Relaxed crystal structures

TaMoB (Cmcm), relaxed in r2SCAN:
{"group": "Cmcm", "cell": {"a": 3.25, "b": 14.905, "c": 3.162}, "sites": [["Ta", "4c", 0, 0.0864, 0.25], ["Mo", "4c", 0, 0.299, 0.25], ["B", "4c", 0, 0.4652, 0.25]]}

Ta2NbN (P4/nmm), relaxed in r2SCAN:
{"group": "P4/nmm", "origin": 2, "cell": {"a": 3.183, "c": 11.379}, "sites": [["Nb", "2c", 0.25, 0.25, 0.1094], ["Ta", "2c", 0.25, 0.25, 0.4259], ["Ta", "2c", 0.25, 0.25, 0.7236], ["N", "2c", 0.25, 0.25, 0.9134]]}

TaMoB (P4/mbm), relaxed in r2SCAN:
{"group": "P4/mbm", "cell": {"a": 5.653, "c": 4.834}, "sites": [["Ta", "4g", 0.1759, 0.6759, 0], ["Mo", "4h", 0.6658, 0.1658, 0.5], ["B", "4e", 0, 0, 0.2901]]}
